Relaxed crystal structures

MgCdBe2Te4 (I-42m), relaxed in r2SCAN:
{"group": "I-42m", "cell": {"a": 5.989, "c": 12.57}, "sites": [["Cd", "2a", 0, 0, 0], ["Mg", "2b", 0, 0, 0.5], ["Be", "4d", 0, 0.5, 0.25], ["Te", "8i", 0.2535, 0.2535, 0.1437]]}

MgCdBe2Te4 (I-4), relaxed in r2SCAN:
{"group": "I-4", "cell": {"a": 6.16, "c": 11.788}, "sites": [["Cd", "2a", 0, 0, 0], ["Be", "2b", 0, 0, 0.5], ["Mg", "2c", 0, 0.5, 0.25], ["Be", "2d", 0, 0.5, 0.75], ["Te", "8g", 0.2972, 0.2531, 0.1266]]}

MgCdBe2Te4 (Pc), relaxed in r2SCAN:
{"group": "Pn", "cell": {"a": 8.648, "b": 7.348, "c": 7.047, "beta": 90.06}, "sites": [["Cd", "2a", 0.623, 0.8372, 0.992], ["Mg", "2a", 0.8775, 0.3377, 0.9894], ["Be", "2a", 0.1262, 0.8235, -0.0097], ["Be", "2a", 0.3744, 0.3239, -0.0101], ["Te", "2a", 0.1052, 0.8069, 0.3403], ["Te", "2a", 0.398, 0.313, 0.3399], ["Te", "2a", 0.6458, 0.8544, 0.3925], ["Te", "2a", 0.8519, 0.3556, 0.3846]]}

CdZn3Be4Se8 (P-42m), relaxed in r2SCAN:
{"group": "P-42m", "cell": {"a": 5.436, "c": 11.112}, "sites": [["Cd", "1a", 0, 0, 0], ["Zn", "1d", 0.5, 0.5, 0], ["Zn", "1c", 0, 0, 0.5], ["Zn", "1b", 0.5, 0.5, 0.5], ["Be", "4m", 0, 0.5, 0.2556], ["Se", "4n", 0.2616, 0.2616, 0.1465], ["Se", "4n", 0.2485, 0.2485, 0.6343]]}

CdZn4Be3Se8 (Cmm2), relaxed in r2SCAN:
{"group": "Cmm2", "cell": {"a": 7.8, "b": 7.8, "c": 11.154}, "sites": [["Cd", "2a", 0, 0, 0], ["Zn", "2b", 0, 0.5, 0.0021], ["Be", "4c", 0.25, 0.25, 0.2516], ["Be", "2a", 0, 0, 0.4789], ["Zn", "2b", 0, 0.5, 0.4799], ["Zn", "4c", 0.25, 0.25, 0.7282], ["Se", "4d", 0.2628, 0, 0.1447], ["Se", "4e", 0, 0.2353, 0.3601], ["Se", "4d", 0.234, 0, 0.5973], ["Se", "4e", 0, 0.2648, 0.8583]]}

CdZn3Be4Se8 (Pm), relaxed in r2SCAN:
{"group": "Pm", "cell": {"a": 6.725, "b": 7.671, "c": 6.352, "beta": 90.07}, "sites": [["Cd", "1a", 0.3335, 0, 0], ["Zn", "1b", 0.3297, 0.5, -0.0031], ["Zn", "1a", 0.6778, 0, 0.4951], ["Zn", "1b", 0.671, 0.5, 0.4953], ["Be", "2c", 0.1585, 0.2537, 0.4938], ["Be", "2c", 0.8405, 0.2543, -0.0084], ["Se", "1a", 0.3193, 0, 0.4101], ["Se", "1b", 0.3194, 0.5, 0.3823], ["Se", "1a", 0.704, 0, 0.8797], ["Se", "1b", 0.6769, 0.5, 0.8828], ["Se", "2c", 0.139, 0.2632, 0.8457], ["Se", "2c", 0.853, 0.2514, 0.3482]]}

CdZn4Be3Se8 (P1), relaxed in r2SCAN:
{"group": "P1", "cell": {"a": 6.774, "b": 7.789, "c": 6.427, "alpha": 90.02, "beta": 90.08, "gamma": 90}, "sites": [["Cd", "1a", 0.3335, 0, 0], ["Zn", "1a", 0.3317, 0.4843, 0.9962], ["Zn", "1a", 0.6778, -0.003, 0.4933], ["Zn", "1a", 0.6713, 0.4852, 0.4927], ["Zn", "1a", 0.8431, 0.7352, 0.9937], ["Be", "1a", 0.1598, 0.2452, 0.4908], ["Be", "1a", 0.168, 0.7374, 0.4946], ["Be", "1a", 0.8421, 0.2453, 0.9881], ["Se", "1a", 0.3207, -0.007, 0.4058], ["Se", "1a", 0.3211, 0.4896, 0.3778], ["Se", "1a", 0.699, 0.0058, 0.8734], ["Se", "1a", 0.6722, 0.4747, 0.8759], ["Se", "1a", 0.1377, 0.2557, 0.8407], ["Se", "1a", 0.1695, 0.7287, 0.8405], ["Se", "1a", 0.8561, 0.2424, 0.3432], ["Se", "1a", 0.8546, 0.7397, 0.3746]]}

CdZn3Be4Se8 (Pm), relaxed in r2SCAN:
{"group": "Pm", "cell": {"a": 9.261, "b": 3.826, "c": 9.261, "beta": 93.27}, "sites": [["Cd", "1a", 0.169, 0, 0.833], ["Zn", "1a", 0.6681, 0, 0.3357], ["Zn", "1a", 0.5906, 0, 0.9141], ["Zn", "1a", 0.0845, 0, 0.4083], ["Be", "1b", 0.335, 0.5, 0.1722], ["Be", "1b", 0.8232, 0.5, 0.6652], ["Be", "1b", 0.4222, 0.5, 0.5721], ["Be", "1b", 0.9155, 0.5, 0.0804], ["Se", "1a", 0.3663, 0, 0.0446], ["Se", "1a", 0.8551, 0, 0.5335], ["Se", "1a", 0.2916, 0, 0.5866], ["Se", "1a", 0.7853, 0, 0.1059], ["Se", "1b", 0.9818, 0.5, 0.8551], ["Se", "1b", 0.508, 0.5, 0.3535], ["Se", "1b", 0.6008, 0.5, 0.7494], ["Se", "1b", 0.1058, 0.5, 0.2466]]}

MgCdZn2Be4Te8 (P-4), relaxed in r2SCAN:
{"group": "P-4", "cell": {"a": 6.027, "c": 11.764}, "sites": [["Cd", "1a", 0, 0, 0], ["Mg", "1d", 0.5, 0.5, 0.5], ["Be", "1b", 0, 0, 0.5], ["Be", "1c", 0.5, 0.5, 0], ["Zn", "2g", 0, 0.5, 0.2507], ["Be", "2g", 0, 0.5, 0.7493], ["Te", "4h", 0.2874, 0.2608, 0.13], ["Te", "4h", 0.7852, 0.7583, 0.6278]]}

MgCdZn2Be4Te8 (P1), relaxed in r2SCAN:
{"group": "P1", "cell": {"a": 8.467, "b": 7.267, "c": 6.945, "alpha": 90.01, "beta": 89.96, "gamma": 89.99}, "sites": [["Cd", "1a", 0.623, 0.837, 0.992], ["Mg", "1a", 0.1232, 0.1623, 0.4882], ["Zn", "1a", 0.8767, 0.3368, 0.9891], ["Zn", "1a", 0.3749, 0.6615, 0.4888], ["Be", "1a", 0.1247, 0.8227, 0.9879], ["Be", "1a", 0.6248, 0.1779, 0.4878], ["Be", "1a", 0.3727, 0.3295, 0.988], ["Be", "1a", 0.8735, 0.6694, 0.4876], ["Te", "1a", 0.112, 0.8065, 0.3433], ["Te", "1a", 0.6125, 0.1973, 0.8432], ["Te", "1a", 0.394, 0.3257, 0.3431], ["Te", "1a", 0.8966, 0.6716, 0.8428], ["Te", "1a", 0.6358, 0.8488, 0.396], ["Te", "1a", 0.1366, 0.1496, 0.8887], ["Te", "1a", 0.8545, 0.3503, 0.3704], ["Te", "1a", 0.3516, 0.6473, 0.87]]}
